Relaxed structures from a DFT study of the aqueous equilibrium [TaO(OH)3(H2O)2] + C2F3O2⁻ + H⁺ ⇌ [Ta(C2F3O2)(OH)4(H2O)] + H2O; ligand, in any protonation state: trifluoroacetate

They can include metastable forms and fragments. Learned potentials proposed many of the starting structures.

A dissolved species (2 C, 3 F, 6 H, 7 O and 1 Ta atoms, singlet), relaxed in B3LYP-D4 in a continuum of water:
19
pbc="F F F"
Ta 0.874 0.243 1.235
O -0.265 0.573 -0.615
C -0.684 -0.153 -1.564
C -1.392 0.667 -2.685
F -0.599 1.658 -3.13
F -2.519 1.232 -2.209
F -1.727 -0.093 -3.733
O -0.614 -1.378 -1.685
O -0.896 0.286 1.993
O 1.262 2.117 1.373
O 0.321 -1.918 0.767
O 1.764 -0.42 2.799
O 2.281 -0.163 -0.006
H 2.295 -0.583 -0.879
H -0.383 -2.279 1.332
H -0.024 -1.963 -0.165
H 1.338 -0.578 3.656
H -1.752 0.011 1.634
H 0.721 2.742 1.882

A dissolved species (2 C, 3 F, 6 H, 7 O and 1 Ta atoms, singlet), relaxed in B3LYP-D4 in a continuum of water:
19
pbc="F F F"
Ta -0.086 0.938 1.204
O 0.149 -0.873 -0.019
C -0.182 -1.227 -1.188
C 0.176 -2.714 -1.495
F -0.261 -3.1 -2.698
F -0.36 -3.538 -0.576
F 1.511 -2.889 -1.466
O -0.715 -0.555 -2.073
O -1.943 0.464 1.097
O 1.728 1.226 0.626
O 0.299 -0.051 2.801
O -0.573 1.825 -0.844
O -0.357 2.692 1.933
H -2.493 0.091 0.394
H 2.175 1.014 -0.206
H 1.181 -0.117 3.199
H 0.139 2.368 -1.222
H -0.722 1.08 -1.485
H 0.334 3.367 2.017

A dissolved species (2 C, 3 F, 6 H, 7 O and 1 Ta atoms, singlet), relaxed in B3LYP-D4 in a continuum of water:
19
pbc="F F F"
Ta -0.646 -1.296 -0.16
O 0.211 0.668 -0.548
C 0.072 1.83 -0.05
C 0.936 2.895 -0.795
F 0.58 2.972 -2.091
F 2.241 2.568 -0.753
F 0.802 4.114 -0.261
O -0.625 2.189 0.894
O -1.885 -0.265 0.904
O -1.676 -1.328 -1.771
O -1.158 -3.031 0.476
O 0.602 -1.088 1.728
O 1.084 -1.796 -0.878
H -1.683 0.659 1.16
H -1.349 -1.673 -2.617
H -0.89 -3.457 1.305
H 0.144 -1.054 2.584
H 1.372 -1.67 1.838
H 1.869 -1.237 -0.968

A dissolved species with 12 outer waters (2 C, 3 F, 30 H, 19 O and 1 Ta atoms, singlet), relaxed in B3LYP-D4 in a continuum of water:
55
pbc="F F F"
Ta -0.269 -0.218 1.776
O -0.374 -2.287 1.02
C -0.573 -2.846 -0.089
C -0.626 -4.401 -0.002
F -0.817 -4.964 -1.199
F -1.629 -4.794 0.805
F 0.521 -4.887 0.506
O -0.722 -2.318 -1.201
O -2.158 -0.269 1.599
O 1.632 -0.447 1.323
O -0.158 -0.821 3.557
O -0.382 0.259 -0.454
O -0.129 1.701 2.026
H -2.855 -0.318 0.885
H 2.02 -0.726 0.451
H 0.594 -1.022 4.192
H 0.413 0.741 -0.84
H -0.499 -0.579 -0.964
H 0.736 2.134 1.851
O 3.618 -0.982 3.128
H 2.918 -0.765 2.462
H 4.161 -0.182 3.193
O -1.722 3.63 -3.149
H -2.032 3.032 -2.42
H -2.193 3.332 -3.941
O -3.998 -0.217 -0.322
H -3.829 -0.924 -0.988
H -3.625 0.603 -0.716
O 1.688 1.577 -1.42
H 1.461 2.261 -2.102
H 2.046 2.045 -0.637
O 1.632 -2.83 -2.735
H 0.712 -2.729 -2.423
H 1.612 -2.559 -3.666
O -2.477 2.009 -1.097
H -1.72 1.4 -0.948
H -2.49 2.55 -0.269
O 0.981 3.345 -3.349
H 1.361 4.23 -3.24
H -0.001 3.476 -3.296
O 1.859 -1.371 5.157
H 1.965 -0.703 5.852
H 2.597 -1.205 4.514
O -2.286 3.28 1.335
H -1.987 4.201 1.3
H -1.496 2.765 1.629
O 2.812 -0.942 -1.056
H 2.516 -0.072 -1.399
H 2.415 -1.607 -1.664
O -3.427 -2.274 -2.103
H -3.512 -2.031 -3.038
H -2.466 -2.367 -1.952
O 2.464 2.238 1.175
H 3.255 2.581 1.617
H 2.464 1.267 1.324

A dissolved species with 12 outer waters (2 C, 3 F, 30 H, 19 O and 1 Ta atoms, singlet), relaxed in B3LYP-D4 in a continuum of water:
55
pbc="F F F"
Ta 0.391 -0.935 1.02
O 0.725 -2.799 -0.086
C 0.849 -3.134 -1.297
C 1.397 -4.578 -1.508
F 0.947 -5.113 -2.651
F 1.063 -5.402 -0.505
F 2.744 -4.542 -1.575
O 0.628 -2.46 -2.308
O -1.428 -1.572 1.284
O 2.053 -0.348 0.207
O 1.207 -1.756 2.541
O -0.435 -0.361 -0.973
O -0.046 0.82 1.663
H -2.225 -1.156 0.869
H 2.22 0.121 -0.648
H 2.192 -1.838 2.563
H -0.303 0.599 -1.24
H -0.082 -0.938 -1.689
H 0.43 1.641 1.369
O -1.976 -4.299 1.081
H -1.21 -4.682 0.629
H -1.756 -3.342 1.156
O 3.626 2.665 -0.244
H 3.362 2.103 -1.007
H 4.036 3.451 -0.635
O -0.26 2.195 -1.58
H -1.23 2.311 -1.447
H 0.162 2.607 -0.791
O -3.562 -0.204 0.26
H -3.987 0.053 1.124
H -4.223 -0.733 -0.214
O 2.713 -1.151 -3.742
H 2.491 -1.048 -4.68
H 1.998 -1.706 -3.371
O -2.942 2.21 -0.924
H -3.66 2.453 -1.528
H -3.19 1.327 -0.549
O -2.35 3.972 1.116
H -1.446 4.268 0.931
H -2.579 3.379 0.361
O 3.896 -1.638 1.897
H 4.445 -1.023 2.406
H 3.473 -1.088 1.201
O -4.383 0.548 2.706
H -5.132 1.161 2.744
H -3.578 1.105 2.889
O 2.437 1.024 -2.121
H 1.554 1.402 -2.281
H 2.555 0.302 -2.789
O -2.126 1.995 3.055
H -2.232 2.756 2.435
H -1.403 1.473 2.637
O 1.102 3.037 0.684
H 2.056 2.984 0.413
H 0.989 3.884 1.141
